Relaxed structures from a DFT study of these cases:
- C on O's site with added F near the interface of amorphous Al2O3 on amorphous InGaZnO4
- C on O's site near the interface of amorphous Al2O3 on amorphous InGaZnO4

They can include metastable forms and reference structures, such as a clean host or a free molecule. Learned potentials proposed many of the starting structures, and made any amorphous part.

A periodic cell (Al52CGa20In20O157Zn20, charge +1, net moment 1 μB), relaxed in r2SCAN:
270
Lattice="11 0 0 0 11 0 0 0 25.6374" pbc="T T T"
O 7.584 9.493 0.217
O 0.28 9.922 0.246
Ga 8.298 3.755 0.32
In 2.575 3.939 0.509
Zn 6.964 0.263 0.688
Zn 3.564 0.519 0.672
O 5.703 7.193 0.654
Ga 5.695 5.303 1.078
O 8.986 5.318 1.106
In 3.577 7.509 1.08
O 1.393 7.721 1.134
In 9.414 9.089 1.057
O 5.852 3.218 1.183
In 10.962 6.14 1.171
O 3.842 5.38 1.329
O 3.101 2.18 1.639
O 9.075 2.64 1.6
Zn 10.971 2.886 1.637
O 3.347 9.803 1.601
O 0.419 0.97 1.755
Zn 1.47 9.64 1.844
O 0.947 4.444 2.165
O 5.822 0.265 2.349
O 9.64 7.54 2.527
O 8.792 10.604 2.461
Ga 5.778 2.097 2.574
O 6.396 5.536 2.86
Zn 8.458 5.806 2.96
Ga 10.368 0.296 3.091
O 4.306 7.684 3.086
Ga 2.826 1.984 3.424
Zn 8.826 2.849 3.494
O 0.391 9.714 3.49
In 4.282 9.86 3.493
O 1.036 6.685 3.671
O 7.139 2.069 3.831
O 4.572 2.657 3.899
Zn 4.966 4.675 3.938
Ga 1.316 4.847 3.959
Ga 10.734 7.961 3.961
In 7.377 10.902 4.127
O 2.919 0.339 4.191
O 9.396 4.504 4.236
Zn 2.858 7.089 4.222
In 6.049 7.299 4.276
O 1.637 2.98 4.367
O 10.093 1.445 4.505
O 6.031 9.364 4.48
O 3.191 5.167 4.568
O 7.955 6.842 4.96
Zn 1.594 10.147 5.015
O 2.934 8.782 5.116
Ga 5.689 2.397 5.493
O 6.154 4.201 5.501
O 8.758 10.043 5.489
Zn 0.076 2.933 5.612
O 10.676 8.094 5.767
O 6.552 0.872 5.948
O 0.818 4.875 5.88
In 8.323 4.941 5.94
O 5.077 6.78 6.114
In 2.748 3.988 6.338
In 9.779 0.509 6.506
O 4.122 2.329 6.639
In 8.68 8.193 6.555
Zn 0.272 6.492 6.741
O 0.867 10.722 6.729
In 3.837 8.202 6.908
Zn 2.693 0.873 7.043
O 9.663 2.636 7.022
O 1.464 2.503 7.169
Zn 5.685 5.305 7.231
O 4.135 10.3 7.289
O 9.388 6.251 7.385
O 1.73 7.602 7.641
In 6.331 10.703 7.602
O 7.39 4.401 7.75
O 7.02 8.706 7.737
Ga 0.838 9.249 7.874
O 3.982 4.514 8.05
O 8.367 0.396 8.124
In 7.972 2.515 8.471
O 10.119 9.051 8.544
Ga 4.317 2.576 8.609
O 5.99 1.809 8.72
In 0.101 3.03 8.702
Zn 8.434 5.521 9.012
O 4.148 8.184 9.044
O 3.27 1.041 9.072
Ga 3.847 10.111 9.175
O 10.915 1.091 9.428
O 5.975 5.965 9.383
O 1.94 9.68 9.393
Zn 2.22 7.503 9.616
In 6.312 8.023 9.588
O 9.292 3.81 9.679
Ga 4.374 5.208 9.79
O 5.679 10.193 9.774
In 9.334 10.924 9.948
Zn 1.602 0.5 10.049
O 1.395 4.02 9.977
Ga 10.026 8 10.095
O 8.379 7.136 10.171
O 4.213 3.44 10.402
O 0.458 6.926 10.403
Zn 6.102 0.976 10.526
O 8 1.443 10.591
O 3.349 6.339 10.823
Ga 2.548 3.163 11.211
O 9.877 9.437 11.268
O 2.007 1.469 11.643
In 0.503 5.204 11.559
In 8.835 2.965 11.672
Ga 4.207 7.58 11.896
O 3.423 9.308 11.911
O 6.031 7.791 12.046
O 5.136 1.134 12.131
Zn 8.06 6.687 12.068
O 10.668 3.396 12.385
O 8.223 4.864 12.427
O 2.112 4.288 12.602
Zn 4.691 10.447 12.752
O 10.076 0.585 12.901
Ga 0.849 1.185 13.025
Ga 9.902 9.515 13.183
O 8.448 8.172 13.258
Ga 5.759 2.203 13.442
C 5.103 4.087 13.428
Zn 3.498 5.217 13.44
Ga 2.223 9.05 13.36
O 3.375 7.198 13.481
O 0.5 8.36 13.469
O 7.618 2.496 13.564
O 0.011 5.651 13.631
Ga 6.721 8.438 13.781
O 1.719 10.784 13.876
O 6.061 4.727 13.965
O 6.154 10.177 14.02
Al 0.043 3.933 14.13
Al 7.963 4.286 14.084
O 0.839 2.358 14.396
Al 0.452 6.992 14.64
In 9.34 1.189 14.888
O 9.415 3.59 14.949
O 9.571 10.071 14.922
O 3.19 9.199 15.031
O 7.746 5.751 15.104
O 5.274 1.55 15.192
O 5.803 7.62 15.23
Al 3.64 7.496 15.385
O 4.133 5.764 15.542
O 1.929 6.724 15.534
Al 6.136 0.027 15.594
Al 2.078 10.471 15.644
Al 5.924 5.762 15.678
O 3.084 3.45 15.773
O 10.287 7.319 15.888
O 0.687 4.272 15.982
Al 1.429 2.526 16.101
Al 2.452 5.088 16.125
O 7.72 0.54 16.156
O 2.351 1.045 16.299
Al 8.713 6.618 16.29
Al 9.938 9.057 16.34
Al 4.62 2.801 16.354
O 0.663 9.68 16.386
O 5.884 4.091 16.543
O 8.223 8.356 16.485
O 10.593 1.891 16.629
O 5.553 9.808 16.743
Al 9.818 3.564 16.784
Al 6.539 8.268 16.923
O 8.989 5.15 17.277
O 6.707 6.393 17.348
O 3.916 7.733 17.307
O 8.112 2.859 17.382
Al 7.28 4.392 17.613
O 2.849 10.239 17.706
Al 7.88 1.186 17.803
O 4.391 2.014 17.897
O 2.481 5.274 17.875
Al 4.283 9.35 17.892
Al 2.717 1.123 18.143
O 1.614 2.636 18.056
Al 1.132 9.64 18.087
Al 2.761 6.916 18.402
O 10.202 9.143 18.419
Al 10.918 1.795 18.615
O 10.392 3.549 18.56
O 1.41 8.002 18.61
O 6.491 0.521 18.661
O 9.331 0.806 18.737
Al 1.171 4.329 18.717
O 6.652 8.507 18.715
O 0.924 0.238 18.829
O 0.139 5.791 18.929
Al 9.467 5.094 19.221
Al 7.189 6.807 19.164
O 7.444 4.81 19.335
O 8.945 6.906 19.28
Al 10.72 7.482 19.263
Al 5.169 1.559 19.476
Al 9.494 10.3 19.625
O 4.553 9.383 19.681
Al 6.384 9.984 19.834
O 3.409 0.959 19.865
O 3.488 6.749 19.986
O 0.468 1.94 20.434
O 1.901 4.26 20.385
O 5.962 6.429 20.398
O 6.029 2.838 20.46
O 8.02 10.132 20.495
Al 0.974 0.229 20.721
Al 6.168 4.657 20.818
Al 4.853 7.795 20.794
O 5.603 0.393 20.897
O 9.754 4.77 20.945
O 2.097 9.816 20.852
O 0.105 7.54 20.997
Al 3.78 10.545 20.952
Al 2.962 5.496 21.11
O 10.464 10.363 21.055
Al 1.293 3.01 21.503
O 6.204 8.82 21.488
O 4.391 4.584 21.658
Al 6.623 1.693 21.837
Al 0.044 5.834 21.812
Al 1.674 8.217 21.786
O 3.603 8.257 22.035
O 1.806 6.312 22.162
Al 7.614 9.635 22.151
O 8.291 2.362 22.257
O 7.204 4.871 22.323
Al 8.896 4.221 22.412
O 0.993 0.505 22.529
O 2.69 2.476 22.52
O 0.398 3.984 22.637
O 3.88 10.967 22.76
Al 4.151 3.378 22.936
Al 10.613 10.26 22.87
O 7.014 0.122 23.015
O 9.08 9.094 22.995
O 5.621 2.413 23.136
O 9.787 5.967 23.097
Al 2.467 0.867 23.317
O 0.783 8.895 23.28
O 5.032 6.456 23.597
Al 6.585 5.773 23.727
Al 4.149 7.924 23.656
Al 5.367 10.847 23.744
Al 9.279 7.481 23.78
Al 8.716 1.736 23.881
O 10.007 0.541 24.189
O 9.317 3.559 24.224
O 7.582 7.184 24.203
Al 0.105 3.942 24.344
O 5.363 9.142 24.258
O 4.066 3.483 24.699
O 2.829 8.056 24.776
O 2.15 0.527 24.971
Al 5.718 2.648 25.035
Al 1.048 8.408 25.019
O 6.695 4.619 25.111
O 5.207 0.818 25.234
O 7.507 1.962 25.181
O 1.008 5.156 25.214
O 10.278 7.673 25.232
Al 6.559 8.239 25.212
O 0.593 2.578 25.348
Al 0.449 0.747 25.515

A periodic cell (Al52CGa20In20O157Zn20), relaxed in r2SCAN:
270
Lattice="11 0 0 0 11 0 0 0 25.6374" pbc="T T T"
O 7.586 9.471 0.242
Ga 8.258 3.751 0.35
O 0.281 9.892 0.257
Zn 6.892 0.251 0.517
In 2.555 3.893 0.527
Zn 3.615 0.487 0.625
O 5.673 7.199 0.677
Ga 5.679 5.301 1.095
O 8.951 5.311 1.132
In 3.541 7.474 1.112
O 1.371 7.68 1.126
In 9.41 9.057 1.123
O 5.879 3.215 1.191
In 10.945 6.093 1.159
O 3.821 5.358 1.345
O 3.359 9.717 1.492
O 3.084 2.126 1.62
O 9.01 2.612 1.617
Zn 10.911 2.815 1.671
O 0.425 0.913 1.778
Zn 1.495 9.606 1.852
O 5.638 0.288 2.046
O 0.908 4.374 2.172
Ga 5.808 2.028 2.545
O 9.698 7.471 2.553
O 8.895 10.435 2.675
O 6.353 5.552 2.898
Zn 8.425 5.785 2.988
Ga 10.47 0.224 3.186
O 4.28 7.734 3.187
In 4.501 9.897 3.268
Ga 2.857 1.853 3.407
Zn 8.775 2.766 3.527
O 0.515 9.64 3.559
O 1.141 6.605 3.667
O 7.112 1.851 3.845
O 4.591 2.547 3.877
Zn 4.987 4.579 3.948
Ga 1.344 4.751 3.955
Ga 10.838 7.869 3.964
O 3.005 0.151 4.085
O 9.225 4.462 4.257
O 6.213 9.414 4.328
O 1.664 2.836 4.366
Zn 2.917 7.019 4.404
In 6.032 7.331 4.373
O 10.026 1.439 4.464
In 7.689 10.88 4.476
O 3.207 5.056 4.57
O 7.928 6.869 5.041
Zn 1.765 9.986 5.088
Ga 5.655 2.218 5.513
O 6.153 4.029 5.497
O 2.884 8.526 5.531
Zn 0.014 2.684 5.638
O 0.753 4.701 5.827
O 10.718 7.925 5.758
O 8.973 10.102 5.913
In 8.238 4.951 5.984
O 6.648 0.83 6.145
O 5.133 6.691 6.217
In 2.703 3.756 6.262
O 4.063 2.099 6.562
Zn 0.288 6.339 6.719
In 8.776 8.143 6.684
O 1.09 10.518 6.856
Zn 2.797 0.654 7.148
O 1.378 2.372 7.205
O 9.593 2.465 7.166
Zn 5.495 5.02 7.154
In 3.942 8.011 7.238
In 10.003 0.26 7.3
O 9.39 6.169 7.406
O 4.255 10.105 7.521
O 7.277 4.458 7.811
O 7.03 8.661 7.809
In 6.367 10.704 7.843
O 3.849 4.376 7.924
O 1.805 7.239 7.875
Ga 1.095 8.995 8.015
O 10.279 8.996 8.425
O 8.309 0.334 8.607
In 7.926 2.579 8.589
Ga 4.19 2.648 8.676
In 0.08 3.084 8.682
O 5.913 1.953 8.779
O 3.299 1.014 9.074
Zn 8.285 5.614 9.055
O 10.838 1.031 9.298
O 4.335 8.116 9.411
Ga 3.891 10.036 9.432
O 2.009 9.702 9.463
Zn 2.062 6.225 9.59
O 9.424 4.038 9.663
In 6.446 8.062 9.732
Zn 1.605 0.545 9.942
O 1.264 4.323 9.95
O 5.726 10.323 9.954
O 8.425 7.274 10.148
Ga 10.032 8.15 10.065
O 6.326 5.821 10.152
O 3.937 3.361 10.442
In 9.299 0.309 10.548
O 0.318 6.914 10.461
Zn 5.945 1.222 10.621
O 7.861 1.858 10.675
O 3.496 6.065 10.888
Ga 4.991 4.804 10.99
In 10.569 5.177 11.197
Ga 2.28 3.442 11.319
O 9.941 9.509 11.329
O 1.771 1.675 11.47
Ga 4.074 7.668 11.583
O 3.42 9.455 11.806
Zn 7.287 6.362 11.908
O 5.918 7.955 11.964
O 5.017 1.313 12.246
In 8.728 2.888 12.212
O 10.71 3.471 12.31
O 8.636 5.046 12.312
O 9.938 0.925 12.589
Zn 4.726 10.543 12.709
Ga 0.772 1.177 12.899
O 1.954 4.385 12.899
C 5.378 4.373 12.893
O 8.358 7.974 13.154
Ga 9.832 9.104 13.17
O 3.377 7.337 13.336
Ga 2.237 8.981 13.258
Zn 3.611 5.184 13.411
Ga 5.761 2.498 13.457
O 6.266 5.345 13.514
O 0.503 8.242 13.504
O 7.58 2.032 13.662
Ga 6.686 8.459 13.687
O 1.583 10.727 13.688
Al 0.43 3.984 13.942
O 10.684 5.703 13.858
O 6.176 10.197 13.963
Al 8.973 5.195 14.058
O 0.849 2.279 14.323
O 9.613 10.11 14.695
In 9.227 1.222 14.808
O 9.484 3.643 14.818
Al 0.438 6.995 14.787
O 3.136 9.26 14.972
O 7.917 6.04 15.118
O 5.31 1.622 15.169
O 5.793 7.674 15.169
O 4.178 5.79 15.342
Al 6.031 5.764 15.271
Al 3.692 7.551 15.256
Al 1.993 10.54 15.448
Al 6.161 0.091 15.508
O 1.986 6.751 15.515
O 3.152 3.448 15.74
O 0.837 4.292 15.818
Al 1.478 2.539 16.015
Al 2.552 5.094 16.039
O 10.291 7.44 16.034
O 7.76 0.469 16.173
O 2.376 1.039 16.214
Al 4.71 2.877 16.284
O 5.96 4.207 16.331
Al 9.9 9.211 16.266
O 0.62 9.828 16.317
O 10.583 1.908 16.549
O 8.202 8.565 16.462
Al 8.675 6.795 16.554
Al 9.781 3.543 16.659
O 5.53 9.884 16.675
Al 6.505 8.34 16.842
O 9.035 5.138 17.192
O 3.965 7.771 17.23
O 8.082 2.886 17.311
O 6.852 6.491 17.298
Al 7.294 4.472 17.483
O 2.869 10.306 17.749
Al 7.877 1.215 17.769
O 2.526 5.29 17.805
Al 4.292 9.397 17.84
O 4.448 2.123 17.854
O 1.635 2.648 17.975
Al 1.154 9.721 18.003
Al 2.779 1.176 18.059
Al 2.788 6.952 18.297
O 10.225 9.23 18.37
Al 10.93 1.824 18.545
O 10.428 3.584 18.458
O 1.433 8.051 18.457
O 6.49 0.566 18.639
Al 1.208 4.346 18.649
O 9.324 0.87 18.719
O 6.601 8.555 18.666
O 0.899 0.271 18.804
O 0.189 5.834 18.887
O 8.973 6.962 18.988
Al 9.5 5.117 19.082
Al 7.182 6.859 19.091
Al 10.759 7.555 19.091
O 7.447 4.87 19.241
Al 5.198 1.636 19.436
Al 9.507 10.353 19.589
O 4.545 9.434 19.66
O 3.432 1.051 19.805
Al 6.374 10.035 19.788
O 3.483 6.787 19.909
O 1.882 4.261 20.35
O 0.455 1.978 20.375
O 6.069 2.899 20.433
O 5.991 6.483 20.37
O 8.021 10.118 20.437
Al 0.954 0.272 20.681
Al 6.226 4.709 20.782
O 9.743 4.899 20.834
O 0.078 7.699 20.849
Al 4.842 7.838 20.752
O 2.106 9.871 20.821
O 5.61 0.46 20.867
Al 3.777 10.639 20.873
Al 2.934 5.53 21.029
O 10.439 10.428 21.046
Al 1.221 3.043 21.484
O 6.175 8.872 21.48
O 4.371 4.648 21.62
Al 10.943 6.052 21.621
Al 1.671 8.283 21.732
Al 6.637 1.759 21.821
O 1.703 6.33 22.031
O 3.574 8.2 22.021
Al 7.613 9.667 22.105
O 8.332 2.383 22.249
O 7.284 4.893 22.286
Al 9.04 4.228 22.366
O 0.99 0.544 22.495
O 2.634 2.565 22.538
O 0.115 3.792 22.615
O 3.853 0.006 22.686
Al 4.129 3.453 22.914
Al 10.608 10.297 22.85
O 6.997 0.145 22.971
O 9.812 6.056 23.003
O 9.063 9.118 22.975
O 5.629 2.524 23.088
Al 2.456 0.914 23.295
O 0.766 8.905 23.252
O 5.068 6.447 23.603
Al 4.138 7.887 23.646
Al 5.341 10.823 23.648
Al 6.624 5.754 23.702
Al 9.269 7.515 23.777
Al 8.737 1.777 23.884
O 10.01 0.55 24.188
O 7.589 7.176 24.222
O 5.345 9.137 24.241
O 9.279 3.591 24.298
Al 0.078 3.872 24.355
O 4.048 3.506 24.691
O 2.804 7.986 24.755
O 2.151 0.513 24.943
Al 5.709 2.682 24.99
Al 1.035 8.386 25.005
O 5.167 0.851 25.084
O 7.482 1.948 25.146
O 6.67 4.615 25.106
O 0.994 5.101 25.191
O 10.263 7.665 25.234
Al 6.54 8.227 25.213
O 0.575 2.536 25.385
Al 0.461 0.709 25.53

A periodic cell (Al52CGa20In20O157Zn20, charge -1, net moment 1 μB), relaxed in r2SCAN:
270
Lattice="11 0 0 0 11 0 0 0 25.6374" pbc="T T T"
O 7.583 9.486 0.203
O 0.284 9.92 0.239
Ga 8.286 3.763 0.326
In 2.564 3.939 0.495
O 5.704 7.186 0.644
Zn 6.949 0.255 0.666
Zn 3.564 0.52 0.677
Ga 5.688 5.299 1.088
O 8.966 5.331 1.108
In 3.574 7.508 1.069
O 1.386 7.717 1.118
In 9.414 9.081 1.058
O 5.851 3.216 1.172
In 10.951 6.141 1.183
O 3.832 5.386 1.286
O 3.09 2.187 1.622
O 9.073 2.656 1.599
Zn 10.971 2.884 1.647
O 3.351 9.779 1.563
O 0.407 0.966 1.743
Zn 1.474 9.63 1.847
O 0.943 4.449 2.16
O 5.802 0.254 2.306
O 9.649 7.534 2.533
O 8.809 10.586 2.46
Ga 5.801 2.082 2.562
O 6.393 5.526 2.865
Zn 8.454 5.8 2.989
Ga 10.383 0.281 3.098
O 4.308 7.671 3.079
Ga 2.846 1.988 3.419
Zn 8.839 2.846 3.511
O 0.411 9.705 3.499
In 4.296 9.847 3.461
O 1.052 6.689 3.666
O 7.17 2.013 3.796
O 4.597 2.636 3.881
Zn 5.018 4.646 4.008
Ga 1.351 4.845 3.954
Ga 10.739 7.956 3.978
O 2.9 0.307 4.1
In 7.402 10.87 4.138
Zn 2.869 7.091 4.243
O 1.64 2.975 4.342
O 9.361 4.505 4.267
In 6.032 7.275 4.321
O 6.041 9.343 4.443
O 10.107 1.441 4.494
O 3.22 5.165 4.541
O 7.949 6.845 4.984
Zn 1.624 10.153 5.042
O 2.974 8.79 5.123
Ga 5.7 2.351 5.508
O 6.206 4.137 5.519
O 8.79 10.015 5.49
Zn 0.084 2.95 5.625
O 10.678 8.078 5.778
O 6.575 0.822 5.931
O 0.852 4.875 5.862
In 8.251 4.932 5.975
O 5.117 6.763 6.19
In 2.787 3.984 6.342
In 9.793 0.508 6.502
O 4.116 2.246 6.566
In 8.682 8.184 6.603
Zn 0.289 6.479 6.737
O 0.867 10.695 6.751
In 3.889 8.236 6.925
O 9.674 2.621 7.018
Zn 2.699 0.882 7.106
O 1.454 2.486 7.136
O 4.151 10.333 7.318
O 9.412 6.241 7.387
Zn 5.629 5.38 7.531
O 1.766 7.598 7.624
In 6.349 10.748 7.663
O 7.388 4.437 7.834
O 7.039 8.734 7.82
Ga 0.86 9.229 7.92
O 3.975 4.447 7.978
O 8.415 0.38 8.131
In 8.04 2.53 8.51
Ga 4.387 2.674 8.534
O 6.043 1.815 8.639
O 10.151 9.005 8.62
In 0.197 3.024 8.739
Zn 8.548 5.498 9.046
O 3.291 1.134 9.1
O 4.184 8.239 9.05
Ga 3.863 10.163 9.211
O 1.975 9.714 9.379
O 10.919 1.109 9.542
O 5.965 5.991 9.51
Zn 2.366 7.384 9.538
O 9.413 3.779 9.654
In 6.288 8.068 9.681
O 5.67 10.3 9.837
O 1.615 3.915 9.96
In 9.332 10.895 9.969
Zn 1.609 0.472 10.093
O 8.4 7.068 10.229
Ga 10.063 7.903 10.154
O 4.471 3.335 10.374
O 0.581 6.918 10.408
Zn 6.097 1.158 10.54
O 8.042 1.486 10.578
Ga 4.834 5.126 10.671
O 3.381 6.35 10.881
Ga 2.784 2.972 11.099
O 9.857 9.39 11.304
In 1.087 5.274 11.605
O 2.149 1.362 11.688
In 9.193 2.827 11.696
O 3.393 9.421 11.936
Zn 7.685 6.317 11.974
Ga 4.084 7.61 12.032
O 5.886 8.032 11.969
O 5.225 1.29 12.214
O 0.006 3.561 12.29
O 5.789 5.266 12.301
O 2.711 4.206 12.449
O 8.476 4.665 12.437
Zn 4.784 10.528 12.622
O 10.083 1.063 12.78
Ga 0.902 1.305 13.028
Ga 9.782 9.052 13.121
O 8.316 7.863 13.187
Ga 2.207 9.132 13.394
Ga 5.873 2.413 13.502
O 0.49 8.305 13.477
C 5.767 4.413 13.554
O 3.155 7.372 13.558
O 7.749 2.319 13.71
O 0.515 5.62 13.677
Ga 6.652 8.405 13.717
Zn 3.802 4.299 13.935
O 1.525 10.803 13.932
Al 7.909 4.176 14.022
O 6.171 10.159 13.993
Al 0.067 3.976 14.062
O 1.02 2.519 14.374
O 9.486 10.037 14.624
Al 0.556 6.997 14.7
In 9.256 1.177 14.771
O 9.49 3.715 14.888
O 7.635 5.655 15.042
O 5.726 7.543 15.146
O 3.105 9.28 15.134
O 5.316 1.578 15.218
Al 5.791 5.567 15.282
Al 3.576 7.534 15.373
O 4.002 5.774 15.495
Al 6.149 0.016 15.558
O 10.159 7.314 15.704
Al 1.95 10.504 15.676
O 3.093 3.48 15.761
O 1.879 6.857 15.817
Al 1.385 2.55 16.121
O 0.694 4.298 16.137
Al 9.808 9.063 16.084
O 7.761 0.441 16.165
Al 2.395 5.141 16.181
Al 8.58 6.603 16.212
O 2.307 1.069 16.316
Al 4.625 2.786 16.373
O 8.136 8.392 16.361
O 0.467 9.745 16.392
O 10.565 1.903 16.547
O 5.808 4.131 16.51
Al 9.819 3.604 16.72
O 5.514 9.804 16.703
Al 6.449 8.21 16.88
O 9 5.182 17.229
O 8.063 2.896 17.267
O 3.974 7.733 17.317
O 6.824 6.423 17.351
Al 7.253 4.478 17.517
O 2.739 10.223 17.708
Al 7.868 1.224 17.754
Al 4.218 9.387 17.836
O 4.335 2.019 17.91
O 2.518 5.256 17.931
O 1.575 2.63 18.075
Al 0.991 9.627 18.094
Al 2.659 1.112 18.155
Al 2.75 6.937 18.365
O 10.34 3.544 18.537
O 6.472 0.562 18.629
Al 10.879 1.813 18.619
O 1.383 7.999 18.594
O 10.188 9.136 18.56
O 9.296 0.845 18.734
Al 1.137 4.342 18.686
O 6.664 8.536 18.681
O 0.866 0.247 18.84
O 0.111 5.792 18.923
Al 7.199 6.842 19.134
Al 9.433 5.086 19.202
O 7.437 4.783 19.29
O 8.936 6.892 19.343
Al 10.692 7.482 19.288
Al 5.142 1.564 19.466
O 4.534 9.403 19.637
Al 9.467 10.343 19.646
Al 6.367 10.003 19.778
O 3.37 0.952 19.869
O 3.463 6.779 19.972
O 5.952 6.433 20.347
O 0.441 1.953 20.446
O 1.866 4.275 20.377
O 6.008 2.837 20.454
O 7.981 10.18 20.491
Al 0.948 0.241 20.728
Al 4.841 7.803 20.746
Al 6.174 4.662 20.763
O 5.578 0.394 20.874
O 9.752 4.748 20.936
O 2.063 9.818 20.856
Al 3.756 10.531 20.938
O 0.103 7.527 21.016
Al 2.95 5.505 21.075
O 10.419 10.416 21.089
Al 1.284 3.023 21.495
O 6.188 8.814 21.459
O 4.38 4.593 21.624
Al 6.606 1.69 21.821
Al 0.046 5.818 21.804
Al 1.664 8.215 21.781
O 3.603 8.279 22.013
Al 7.588 9.637 22.128
O 1.815 6.311 22.162
O 8.275 2.36 22.253
O 7.191 4.877 22.294
Al 8.879 4.223 22.395
O 0.987 0.513 22.54
O 2.688 2.484 22.503
O 0.404 3.993 22.643
O 3.867 10.968 22.749
Al 4.147 3.394 22.911
Al 10.597 10.27 22.88
O 6.984 0.119 22.999
O 9.053 9.095 22.984
O 5.615 2.426 23.121
O 9.777 5.965 23.084
Al 2.466 0.881 23.313
O 0.767 8.898 23.277
O 5.021 6.45 23.581
Al 4.141 7.92 23.633
Al 6.573 5.767 23.709
Al 5.348 10.84 23.732
Al 9.268 7.482 23.764
Al 8.71 1.748 23.879
O 9.993 0.544 24.193
O 9.305 3.563 24.215
O 7.571 7.176 24.187
O 5.356 9.135 24.246
Al 0.09 3.948 24.344
O 4.056 3.487 24.678
O 2.82 8.048 24.754
O 2.151 0.542 24.968
Al 5.709 2.655 25.02
Al 1.04 8.404 25.012
O 6.686 4.613 25.094
O 5.193 0.822 25.211
O 7.498 1.958 25.173
O 0.989 5.162 25.213
O 10.264 7.675 25.221
Al 6.555 8.232 25.201
O 0.581 2.581 25.342
Al 0.448 0.748 25.515
